Relaxed surfaces of ScTiAs (I4/mmm)

Miller indices refer to the conventional cell with roughly a = 3.8 Å, c = 14.7 Å. A slab's termination, or an adsorbate's site, needn't be the most stable one. Unless it was free, the lattice is the bulk crystal's, which may come from another functional.

A (112) slab (24 As, 24 Sc and 24 Ti atoms), relaxed in r2SCAN:
72
Lattice="9.5225 0 0 3.4 8.8948 0 0 0 28.7751" pbc="T T F"
As 10.259 3.784 7.431
As 7.198 8.232 7.431
Sc 2.729 1.879 7.787
Sc 9.191 6.326 7.787
Ti 9.156 1.395 8.105
Ti 7.634 3.607 8.105
Ti 6.095 5.842 8.105
Ti 4.572 8.054 8.105
Sc 5.957 0.823 8.481
As 4.94 3.4 8.498
Sc 2.896 5.27 8.481
As 11.401 7.848 8.498
As 1.528 1.052 10.032
As 7.989 5.499 10.032
Sc 10.022 3.621 10.22
Sc 6.961 8.068 10.22
Ti 8.391 0.832 10.556
Ti 6.835 3.093 10.556
Ti 5.33 5.28 10.556
Ti 3.773 7.541 10.556
Sc 3.696 2.544 10.944
Sc 10.157 6.991 10.944
As 5.729 0.666 11.195
As 2.668 5.114 11.195
As 8.717 2.723 12.519
As 5.656 7.17 12.519
Sc 1.243 0.856 12.754
Sc 7.704 5.303 12.754
Ti 7.616 0.301 13.14
Ti 6.062 2.559 13.14
Ti 4.555 4.749 13.14
Ti 3.001 7.007 13.14
Sc 10.905 4.229 13.492
Sc 7.843 8.676 13.492
As 3.401 2.341 13.705
As 9.862 6.788 13.705
As 6.459 4.446 15.071
As 12.92 8.893 15.071
Sc 8.478 2.558 15.283
Sc 5.417 7.006 15.283
Ti 5.305 2.038 15.635
Ti 3.798 4.227 15.635
Ti 11.766 6.486 15.635
Ti 10.259 8.675 15.635
Sc 2.156 1.484 16.021
Sc 8.617 5.931 16.021
As 10.665 4.064 16.256
As 7.604 8.511 16.256
As 7.192 1.673 17.58
As 4.131 6.121 17.58
Sc 6.164 4.243 17.831
Sc 12.625 8.69 17.831
Ti 4.53 1.507 18.22
Ti 3.025 3.694 18.22
Ti 10.992 5.955 18.22
Ti 9.487 8.141 18.22
Sc 9.361 3.166 18.555
Sc 6.3 7.613 18.555
As 1.871 1.288 18.743
As 8.332 5.735 18.743
Sc 6.964 1.517 20.294
As 4.92 3.387 20.277
Sc 3.903 5.964 20.294
As 11.381 7.834 20.277
Ti 3.765 0.944 20.67
Ti 2.227 3.18 20.67
Ti 10.227 5.392 20.67
Ti 8.688 7.627 20.67
Sc 0.67 0.461 20.988
Sc 7.131 4.908 20.988
As 9.123 3.002 21.344
As 6.062 7.45 21.344

A (001) slab (16 As, 16 Sc and 16 Ti atoms), relaxed in r2SCAN:
48
Lattice="7.6357 0 0 0.0004 7.6357 0 0 0 27.4779" pbc="T T F"
Sc 0.001 0.001 7.601
Sc 3.819 0.001 7.601
Sc 0.001 3.819 7.601
Sc 3.819 3.819 7.601
As 1.91 1.91 8.073
As 5.727 1.909 8.128
As 1.91 5.727 8.128
As 5.728 5.728 8.073
Ti 1.91 0.018 10.056
Ti 0.018 1.91 10.056
Ti 3.801 1.909 10.057
Ti 1.909 3.801 10.057
Ti 5.728 3.836 10.056
Ti 3.836 5.728 10.056
Ti 7.619 5.726 10.057
Ti 5.727 7.619 10.057
As 1.908 1.908 12.044
As 5.727 1.909 12.009
As 1.909 5.727 12.009
As 5.726 5.726 12.044
Sc 0 0 12.655
Sc 3.818 0 12.662
Sc 0.001 3.818 12.662
Sc 3.818 3.818 12.655
Sc 1.91 1.91 14.823
Sc 5.727 1.909 14.816
Sc 1.909 5.727 14.816
Sc 5.728 5.727 14.823
As 0.001 0.001 15.433
As 3.82 3.819 15.433
As 3.818 0 15.469
As 0.001 3.818 15.469
Ti 1.892 0 17.422
Ti 5.744 0.001 17.421
Ti 0 1.892 17.422
Ti 3.819 1.927 17.421
Ti 1.927 3.819 17.421
Ti 5.71 3.818 17.422
Ti 0.001 5.744 17.421
Ti 3.818 5.71 17.422
As 0 0 19.405
As 3.818 0 19.35
As 0 3.818 19.35
As 3.818 3.818 19.405
Sc 1.909 1.909 19.877
Sc 5.727 1.909 19.877
Sc 1.909 5.727 19.877
Sc 5.727 5.726 19.877

A (114) slab (24 As, 24 Sc and 24 Ti atoms), relaxed in r2SCAN:
72
Lattice="9.5225 0 0 3.0624 10.3555 0 0 0 26.6911" pbc="T T F"
Sc 4.176 4.401 7.568
Sc 5.707 9.579 7.568
As 3.926 1.654 7.767
As 5.457 6.832 7.767
As 9.132 2.943 7.94
As 10.664 8.121 7.94
Ti 6.507 2.354 8.011
Ti 7.261 4.848 8.011
Ti 8.039 7.532 8.011
Ti 8.792 10.025 8.011
Sc 8.811 0.217 8.421
Sc 10.342 5.395 8.421
Sc 1.794 2.287 9.523
Sc 3.325 7.465 9.523
As 3.054 4.726 9.986
As 4.586 9.904 9.986
Ti 4.211 0.15 10.08
Ti 4.977 2.756 10.088
Ti 5.742 5.328 10.08
Ti 6.508 7.934 10.088
As 6.869 0.786 10.202
As 8.4 5.963 10.202
Sc 8.157 3.227 10.555
Sc 9.688 8.405 10.555
Sc 9.039 0.143 11.815
Sc 10.57 5.321 11.815
As 0.808 2.577 12.179
Ti 3.448 3.216 12.248
As 2.339 7.755 12.179
Ti 4.979 8.394 12.248
Ti 2.67 0.602 12.252
As 6.11 3.825 12.332
Ti 4.201 5.779 12.252
As 7.641 9.003 12.332
Sc 5.825 1.094 12.728
Sc 7.356 6.272 12.728
Sc 8.29 3.178 13.963
Sc 9.821 8.356 13.963
As 8.005 0.447 14.36
Ti 1.144 1.056 14.443
Ti 1.923 3.671 14.439
As 9.536 5.625 14.36
Ti 2.675 6.234 14.443
Ti 3.454 8.848 14.439
As 3.785 1.696 14.512
As 5.316 6.873 14.512
Sc 5.076 4.129 14.876
Sc 6.607 9.307 14.876
Sc 5.958 1.045 16.136
Sc 7.489 6.223 16.136
As 7.246 3.487 16.489
As 8.777 8.665 16.489
Ti 9.138 1.517 16.603
Ti 9.904 4.122 16.611
Ti 10.669 6.694 16.603
Ti 11.435 9.3 16.611
As 3.069 4.724 16.705
As 4.6 9.902 16.705
Sc 2.798 1.985 17.168
Sc 4.33 7.163 17.168
Sc 5.304 4.056 18.27
Sc 6.835 9.233 18.27
Ti 7.607 1.918 18.68
Ti 8.385 4.603 18.68
Ti 9.139 7.096 18.68
Ti 9.916 9.78 18.68
As 4.982 1.329 18.751
As 6.514 6.507 18.751
As 10.189 2.618 18.924
As 11.72 7.796 18.924
Sc 1.947 5.049 19.123
Sc 3.478 10.227 19.123

A (213) slab (32 As, 32 Sc and 32 Ti atoms, net moment 15.4 μB), relaxed in r2SCAN:
96
Lattice="7.8434 0 0 -1.858 16.9722 0 0 0 27.7512" pbc="T T F"
Ti 5.353 15.868 7.506
Sc 4.502 0.497 7.655
Sc 3.457 9.101 7.764
As 4.122 11.621 8.01
As 5.1 3.09 8.057
Ti 7.298 1.429 8.217
As 1.81 0.242 8.284
As 0.849 8.785 8.344
Ti 6.41 10.121 8.398
Ti 6.387 12.819 8.946
Sc 2.485 2.783 9.113
Sc 1.543 11.335 9.078
Sc 3.56 14.095 9.101
Ti 7.387 4.004 9.154
Sc 4.522 5.5 9.21
Ti -0.437 6.846 9.703
As 5.059 8.188 9.663
As 4.097 16.739 9.749
Ti -1.424 15.471 9.783
As 1.822 5.321 9.9
As 0.851 13.857 9.918
Sc 2.44 7.985 10.597
Sc 1.472 16.494 10.607
Ti 0.441 0.973 10.666
Sc 5.385 2.297 10.749
Ti -0.454 9.338 10.714
Sc 4.457 10.767 10.682
As 6.025 4.937 11.33
As 5.09 13.456 11.258
Ti -0.513 11.929 11.356
Ti 0.495 3.54 11.546
As 1.84 10.501 11.632
As 2.758 2.002 11.69
Sc 3.372 4.659 12.21
Ti 0.442 6.119 12.155
Sc 2.425 13.163 12.167
Ti -0.463 14.531 12.241
Sc 5.388 7.449 12.309
Sc 4.472 15.951 12.342
As 6.962 1.615 12.95
As 5.984 10.093 12.895
Ti 1.394 0.098 13.086
Ti 0.48 8.655 13.144
As 2.745 7.169 13.236
As 1.84 15.661 13.221
Sc 3.368 9.812 13.816
Ti 0.42 11.268 13.785
Sc 4.318 1.322 13.87
Sc 6.334 4.132 13.936
Sc 5.384 12.622 13.881
Ti 1.438 2.676 13.966
As 6.956 6.775 14.515
As 6.004 15.255 14.53
Ti 1.378 5.288 14.607
Ti 0.464 13.845 14.665
As 2.74 12.329 14.801
As 3.718 3.851 14.856
Sc 4.314 6.494 15.442
Sc 3.371 14.964 15.409
Sc 6.329 9.285 15.541
Ti 0.463 16.385 15.51
Sc 7.277 0.781 15.584
Ti 1.416 7.825 15.597
As 0.018 3.442 16.12
As -0.9 11.942 16.061
Ti 1.363 10.403 16.205
Ti 2.371 2.014 16.395
As 3.676 9.007 16.421
As 4.612 0.487 16.493
Ti 2.312 4.605 17.037
Sc 4.317 11.647 17.002
Sc 5.245 3.176 17.069
Ti 1.417 12.971 17.085
Sc -1.472 14.421 17.144
Sc -0.582 5.958 17.154
As 1.007 0.087 17.833
As 0.036 8.623 17.852
Ti 2.295 7.098 18.048
As 3.746 14.176 18.002
Ti 1.424 15.445 17.968
As 4.642 5.755 18.088
Sc 5.18 8.444 18.542
Ti 2.314 9.939 18.598
Sc -0.627 11.161 18.638
Sc 0.315 2.608 18.673
Sc 4.283 16.82 18.65
Ti 3.314 1.125 18.805
Ti 3.292 3.822 19.353
As 1.009 5.158 19.408
Ti 2.403 12.515 19.534
As 0.048 13.701 19.467
As 5.58 2.323 19.741
As 4.602 10.853 19.694
Sc 6.244 4.842 19.987
Sc 5.199 13.447 20.097
Ti 2.49 15.048 20.245

A (213) slab (32 As, 32 Sc and 32 Ti atoms, net moment 2.1 μB), relaxed in r2SCAN:
96
Lattice="7.8434 0 0 -1.858 16.9722 0 0 0 27.8984" pbc="T T F"
Sc 1.55 16.459 7.593
Ti 0.49 0.624 7.655
Sc 5.452 2.222 7.73
As 6.011 4.882 8.097
As 5.098 13.519 8.183
Ti 0.418 3.394 8.306
As 2.746 2.021 8.366
As 1.645 10.595 8.46
Ti -0.636 11.878 8.478
Sc 2.47 13.083 9.005
Ti -0.513 14.659 9.025
Sc 3.416 4.591 9.131
Ti 0.466 5.888 9.175
Sc 5.466 7.333 9.229
Sc 4.482 15.94 9.196
As 6.959 1.584 9.82
Ti 0.434 8.707 9.791
As 5.937 10.003 9.778
Ti 1.44 0.133 10.016
As 2.752 7.144 9.964
As 1.858 15.603 10.091
Sc 3.32 9.813 10.577
Sc 4.297 1.315 10.672
Ti 1.37 2.805 10.681
Sc 6.316 4.104 10.778
Ti 0.428 11.127 10.771
Sc 5.392 12.616 10.789
As 6.946 6.757 11.375
Ti 0.417 13.764 11.435
As 5.988 15.249 11.404
Ti 1.415 5.33 11.571
As 3.7 3.83 11.707
As 2.738 12.307 11.664
Ti 1.371 7.916 12.24
Sc 4.299 6.474 12.271
Sc 3.365 14.956 12.316
Sc 7.266 0.79 12.409
Sc 6.311 9.25 12.414
Ti 0.479 16.285 12.367
As 0.024 3.446 12.978
As -0.914 11.914 12.982
Ti 2.305 1.962 13.084
Ti 1.401 10.449 13.186
As 4.603 0.502 13.308
As 3.671 8.996 13.28
Sc 5.236 3.158 13.896
Sc 4.29 11.628 13.901
Ti 1.377 13.065 13.913
Ti 2.339 4.516 13.985
Sc -0.574 5.954 13.997
Sc -1.52 14.424 14.003
As 0.971 0.108 14.591
As 0.045 8.586 14.618
Ti 2.315 7.133 14.712
Ti 1.411 15.62 14.814
As 4.63 5.668 14.916
As 3.692 14.136 14.921
Ti 3.237 1.297 15.531
Sc 5.249 8.332 15.485
Sc 4.293 16.792 15.489
Sc 0.351 2.626 15.583
Sc -0.583 11.108 15.628
Ti 2.345 9.666 15.658
As 0.978 5.275 16.234
As 0.016 13.752 16.191
Ti 2.301 12.252 16.327
As 5.571 2.332 16.495
Ti 3.299 3.818 16.463
As 4.613 10.824 16.524
Sc 6.167 4.966 17.109
Ti 3.288 6.455 17.128
Sc 5.244 13.478 17.121
Ti 2.346 14.776 17.217
Sc -0.581 16.267 17.226
Sc 0.396 7.768 17.322
As 1.858 1.979 17.808
Ti 4.134 0.476 17.882
As 0.964 10.438 17.934
As 5.622 7.578 18.12
Ti 3.282 8.875 18.108
As 4.6 15.998 18.078
Sc 7.077 1.642 18.703
Sc 6.094 10.248 18.67
Ti 3.25 11.694 18.723
Sc 0.3 12.991 18.767
Ti 4.229 2.923 18.873
Sc 1.246 4.499 18.893
Ti 4.352 5.704 19.421
As 2.071 6.987 19.438
As 0.97 15.56 19.533
Ti 3.298 14.187 19.593
As 6.462 4.062 19.715
As 5.548 12.7 19.802
Sc 6.107 15.36 20.168
Ti 3.226 16.958 20.243
Sc 2.166 1.123 20.305

A (107) slab (24 As, 24 Sc and 24 Ti atoms), relaxed in r2SCAN:
72
Lattice="7.6357 0 0 1.9077 15.2579 0 0 0 27.5817" pbc="T T F"
As 1.908 11.035 7.604
As 5.72 11.114 7.568
Sc 3.828 9.21 7.961
Sc 7.629 9.213 7.966
Ti 5.753 13.74 8.419
Ti 3.776 12.024 9.14
Ti 7.656 12.037 9.132
As 1.909 7.65 9.283
As 5.726 7.678 9.323
Sc 3.819 5.728 9.784
Sc 7.634 5.73 9.791
Ti 1.915 10.25 10.177
Ti 5.733 10.291 10.151
Sc 3.824 14.805 10.555
Sc 7.62 14.818 10.564
As 1.908 12.88 10.9
As 5.719 12.873 10.926
As 5.726 4.272 11.107
Ti 3.799 8.569 11.052
Ti 7.651 8.559 11.056
As 1.91 4.296 11.154
Sc 3.821 2.27 11.475
Sc 7.631 2.273 11.51
Ti 1.913 6.923 11.939
Ti 5.723 6.872 11.958
Sc 3.81 11.514 12.401
Sc 7.641 11.509 12.387
As 5.729 9.507 12.748
As 1.906 9.525 12.787
Ti 3.842 5.212 12.866
Ti 7.61 5.218 12.869
As 1.914 0.941 12.979
As 5.723 0.952 13.02
Sc 1.906 14.232 13.331
Sc 5.724 14.228 13.338
Ti 1.91 3.544 13.799
Ti 5.725 3.567 13.783
Sc 3.818 8.14 14.244
Sc 7.636 8.136 14.25
As 1.911 6.158 14.562
As 5.721 6.169 14.603
Ti 3.793 1.897 14.715
Ti 7.66 1.892 14.713
As 7.637 12.843 14.795
As 3.814 12.861 14.833
Sc 1.901 10.859 15.194
Sc 5.732 10.854 15.181
Ti 1.911 0.238 15.624
Ti 5.722 0.186 15.642
Sc 3.813 4.84 16.107
Sc 7.64 4.837 16.072
As 5.725 2.814 16.427
As 1.909 2.838 16.475
Ti 1.892 13.809 16.525
Ti 5.744 13.799 16.53
As 3.823 9.494 16.656
As 7.635 9.488 16.682
Sc 1.922 7.55 17.018
Sc 5.719 7.563 17.026
Ti 3.81 12.077 17.431
Ti 7.627 12.118 17.404
Sc 3.816 1.382 17.798
Sc 7.637 1.38 17.791
As 3.817 14.69 18.259
As 7.633 14.718 18.299
Ti 1.886 10.331 18.45
Ti 5.766 10.343 18.442
Ti 3.79 8.628 19.163
Sc 1.913 13.155 19.616
Sc 5.714 13.158 19.621
As 3.822 11.254 20.014
As 7.634 11.333 19.978

A (116) slab (24 As, 24 Sc and 24 Ti atoms), relaxed in r2SCAN:
72
Lattice="10.7982 0 0 0 10.9472 0 0 0 26.0225" pbc="T T F"
Sc 2.7 2.407 7.651
Sc 8.099 2.407 7.651
As 0 2.754 7.853
As 5.399 2.754 7.853
Ti 1.357 4.989 8.555
Ti 4.042 4.989 8.555
Ti 6.756 4.989 8.555
Ti 9.442 4.989 8.555
As 2.7 7.269 8.964
As 8.099 7.269 8.964
Sc 0 0.356 9.329
Sc 5.399 0.356 9.329
Sc 0 7.655 9.512
Sc 5.399 7.655 9.512
As 2.7 0.738 9.769
As 8.099 0.738 9.769
Ti 1.324 3.03 10.305
Ti 4.075 3.03 10.305
Ti 6.723 3.03 10.305
Ti 9.474 3.03 10.305
As 0 5.333 10.892
As 5.399 5.333 10.892
Sc 2.7 9.182 10.992
Sc 8.099 9.182 10.992
Sc 2.7 5.76 11.331
Sc 8.099 5.76 11.331
As 0 9.609 11.505
As 5.399 9.609 11.505
Ti 1.322 0.974 12.132
Ti 4.077 0.974 12.132
Ti 6.721 0.974 12.132
Ti 9.476 0.974 12.132
As 2.7 3.279 12.656
As 8.099 3.279 12.656
Sc 0 7.215 12.9
Sc 5.399 7.215 12.9
Sc 0 3.732 13.123
Sc 5.399 3.732 13.123
As 2.7 7.668 13.366
As 8.099 7.668 13.366
Ti 1.322 9.973 13.891
Ti 4.077 9.973 13.891
Ti 6.721 9.973 13.891
Ti 9.476 9.973 13.891
As 0 1.338 14.518
As 5.399 1.338 14.518
Sc 2.7 5.187 14.691
Sc 8.099 5.187 14.691
Sc 2.7 1.766 15.031
Sc 8.099 1.766 15.031
As 0 5.614 15.131
As 5.399 5.614 15.131
Ti 1.324 7.917 15.717
Ti 4.075 7.917 15.717
Ti 6.723 7.917 15.717
Ti 9.474 7.917 15.717
As 2.7 10.209 16.254
As 8.099 10.209 16.254
Sc 0 3.292 16.511
Sc 5.399 3.292 16.511
Sc 0 10.592 16.693
Sc 5.399 10.592 16.693
As 2.7 3.679 17.059
As 8.099 3.679 17.059
Ti 1.357 5.958 17.467
Ti 4.042 5.958 17.467
Ti 6.756 5.958 17.467
Ti 9.442 5.958 17.467
As 0 8.193 18.169
As 5.399 8.193 18.169
Sc 2.7 8.54 18.371
Sc 8.099 8.54 18.371

A (312) slab (40 As, 40 Sc and 40 Ti atoms), relaxed in r2SCAN:
120
Lattice="12.2053 0 0 5.3035 14.7642 0 0 0 26.1873" pbc="T T F"
As 12.824 2.659 7.494
As 15.475 10.041 7.494
Sc 8.407 6.989 7.725
Sc 11.059 14.371 7.725
Ti 5.151 6.112 7.831
Ti 7.802 13.494 7.831
As 7.545 1.693 7.949
Ti 10.185 2.314 7.913
As 10.197 9.075 7.949
Ti 12.837 9.696 7.913
Sc 2.189 4.877 8.007
Sc 4.84 12.259 8.007
As 9.782 4.86 8.623
As 12.433 12.242 8.623
Ti 7.172 4.243 8.72
Ti 9.824 11.625 8.72
Ti 12.057 0.523 8.842
Sc 2.732 1.616 8.822
Ti 14.709 7.905 8.842
Sc 5.384 8.998 8.822
As 4.465 3.809 9.114
As 7.116 11.191 9.114
Sc 11.482 7.012 9.166
Sc 14.133 14.394 9.166
As 6.8 6.844 9.833
As 9.452 14.226 9.833
Sc 11.97 3.651 9.963
Sc 14.622 11.033 9.963
Ti 8.803 2.765 10.128
Ti 11.455 10.147 10.128
Ti 4.118 6.335 10.202
Ti 6.77 13.718 10.202
Sc 5.88 1.668 10.269
Sc 8.532 9.051 10.269
As 13.648 5.852 10.39
As 16.299 13.234 10.39
As 1.184 1.538 11.054
Sc 8.989 5.752 11.137
As 3.835 8.92 11.054
Sc 11.641 13.134 11.137
Ti 10.717 1.066 11.168
Ti 6.038 4.648 11.215
Ti 13.368 8.448 11.168
Ti 8.69 12.03 11.215
Sc 2.887 3.722 11.466
Sc 5.539 11.104 11.466
As 8.052 0.569 11.606
As 10.704 7.951 11.606
As 10.374 3.586 12.221
As 13.025 10.968 12.221
Sc 3.367 0.395 12.317
Sc 6.019 7.777 12.317
Ti 2.877 6.83 12.521
Ti 5.529 14.212 12.521
Ti 7.698 3.099 12.617
Ti 10.349 10.481 12.617
Sc 12.096 5.778 12.678
Sc 14.748 13.16 12.678
As 5.051 2.577 12.769
As 7.703 9.959 12.769
As 7.418 5.663 13.419
As 10.07 13.045 13.419
Sc 12.578 2.462 13.509
Sc 15.23 9.844 13.509
Ti 4.771 5.141 13.57
Ti 7.423 12.523 13.57
Ti 9.592 1.41 13.667
Ti 12.243 8.792 13.667
Sc 6.45 0.463 13.87
Sc 9.101 7.845 13.87
As 2.095 4.654 13.966
As 4.747 12.037 13.966
As 1.765 0.289 14.581
As 4.417 7.671 14.581
Sc 9.582 4.518 14.721
Sc 12.234 11.9 14.721
Ti 6.431 3.592 14.972
Ti 13.957 7.174 15.019
Ti 9.083 10.974 14.972
Ti 16.609 14.556 15.019
Sc 3.48 2.488 15.05
As 11.285 6.702 15.133
Sc 6.131 9.87 15.05
As 13.937 14.084 15.133
As 11.026 2.388 15.798
As 13.678 9.77 15.798
Sc 6.588 6.572 15.918
Sc 9.24 13.954 15.918
Ti 8.351 1.905 15.986
Ti 11.002 9.287 15.986
Ti 3.666 5.475 16.059
Ti 6.317 12.857 16.059
Sc 12.704 4.589 16.225
Sc 15.356 11.971 16.225
As 5.668 1.396 16.354
As 8.32 8.778 16.354
Sc 0.987 1.228 17.022
Sc 3.639 8.61 17.022
As 8.004 4.431 17.074
As 10.656 11.813 17.074
Ti 9.965 0.335 17.345
Ti 12.617 7.717 17.345
Sc 9.737 6.624 17.365
Sc 12.388 14.006 17.365
Ti 5.297 3.997 17.467
Ti 7.948 11.379 17.467
As 2.687 3.38 17.564
As 5.339 10.762 17.564
Sc 10.28 3.363 18.18
As 4.924 6.547 18.238
Sc 12.932 10.745 18.18
As 7.576 13.929 18.238
Ti 2.284 5.926 18.275
Ti 4.935 13.308 18.275
Ti 7.318 2.128 18.356
Ti 9.97 9.51 18.356
Sc 4.061 1.251 18.462
Sc 6.713 8.633 18.462
As 11.85 5.581 18.693
As 14.502 12.964 18.693

A (314) slab (40 As, 40 Sc and 40 Ti atoms), relaxed in r2SCAN:
120
Lattice="13.3462 0 0 -6.311 14.0219 0 0 0 25.6969" pbc="T T F"
Sc 1.96 0.757 7.597
Sc 5.478 7.768 7.597
As 10.052 3.499 7.663
As 0.223 10.51 7.663
Ti 5.183 4.61 7.772
As 0.879 5.256 7.777
Ti -4.646 11.621 7.772
As 4.397 12.267 7.777
Ti 10.227 0.879 7.891
Ti 0.398 7.89 7.891
Sc 5.24 1.367 8.03
Sc 8.758 8.378 8.03
Sc -0.785 3.16 8.538
Sc 2.733 10.171 8.538
Ti 7.645 3.339 8.658
As 7.298 6.08 8.718
Ti -2.183 10.35 8.658
As -2.531 13.091 8.718
Ti 2.793 6.769 8.756
Ti 6.311 13.78 8.756
As 7.781 0.671 8.871
As -2.048 7.682 8.871
Sc 2.643 3.689 9.105
Sc 6.16 10.7 9.105
Sc 9.845 5.474 9.653
Sc 0.016 12.485 9.653
As 1.039 1.55 9.949
As 4.556 8.561 9.949
Ti 9.658 2.343 10.028
As 5.187 3.127 10.038
Ti -0.171 9.354 10.028
As 8.704 10.138 10.038
Ti 4.887 5.85 10.057
Ti -4.942 12.861 10.057
Sc -0.107 6.093 10.242
Sc 3.411 13.104 10.242
Sc 3.608 0.925 10.857
Sc 7.125 7.936 10.857
Ti 11.938 1.165 10.996
Ti 2.109 8.176 10.996
As -1.681 3.897 11.076
Ti 7.153 4.627 11.064
As 1.836 10.908 11.076
Ti -2.676 11.638 11.064
As 2.428 5.488 11.188
As 5.945 12.499 11.188
Sc 6.966 1.501 11.383
Sc -2.863 8.512 11.383
Sc 0.887 3.323 12.055
Sc 4.404 10.334 12.055
As 8.975 6.333 12.2
As -0.854 13.344 12.2
Ti 0.741 0.174 12.308
As 9.529 0.908 12.322
Ti 4.258 7.185 12.308
As -0.3 7.919 12.322
Ti 9.247 3.651 12.395
Ti -0.581 10.662 12.395
Sc 4.271 3.911 12.511
Sc 7.788 10.922 12.511
Sc -1.845 5.728 13.186
Sc 1.672 12.739 13.186
Ti 6.524 5.987 13.302
Ti -3.304 12.998 13.302
As 2.726 1.72 13.375
Ti 11.514 2.454 13.389
As 6.243 8.731 13.375
Ti 1.685 9.464 13.389
As 6.797 3.305 13.497
As -3.031 10.316 13.497
Sc 1.539 6.315 13.642
Sc 5.056 13.326 13.642
Sc 5.288 1.127 14.313
Sc 8.806 8.138 14.313
As -0.002 4.15 14.509
As 3.516 11.161 14.509
Ti 8.619 5.012 14.633
As 4.107 5.742 14.621
Ti -1.209 12.023 14.633
As -5.722 12.753 14.621
Ti 0.317 1.462 14.701
Ti 3.834 8.473 14.701
Sc 8.647 1.703 14.84
Sc -1.182 8.714 14.84
Sc 2.533 3.545 15.455
Sc 6.05 10.556 15.455
Ti 10.885 3.789 15.64
Ti 1.056 10.8 15.64
Ti 2.596 0.285 15.669
As 11.216 1.078 15.748
As -2.761 6.512 15.658
Ti 6.114 7.296 15.669
As 1.387 8.089 15.748
As 0.757 13.523 15.658
Sc 5.927 4.165 16.044
Sc -3.901 11.176 16.044
Sc -0.217 5.95 16.592
Sc 3.3 12.961 16.592
As 4.473 1.956 16.826
As 7.991 8.967 16.826
Ti -0.367 2.869 16.941
Ti 3.15 9.88 16.941
As 8.474 3.559 16.979
Ti 8.127 6.3 17.039
As -1.355 10.57 16.979
Ti -1.702 13.311 17.039
Sc 3.211 6.479 17.159
Sc 6.728 13.49 17.159
Sc 7.014 1.26 17.667
Sc -2.815 8.271 17.667
Ti 2.027 1.748 17.806
Ti 5.545 8.759 17.806
As 1.547 4.382 17.92
Ti 10.589 5.029 17.925
As 5.064 11.393 17.92
Ti 0.761 12.04 17.925
As 5.72 6.139 18.034
As -4.108 13.15 18.034
Sc 10.294 1.871 18.1
Sc 0.465 8.882 18.1
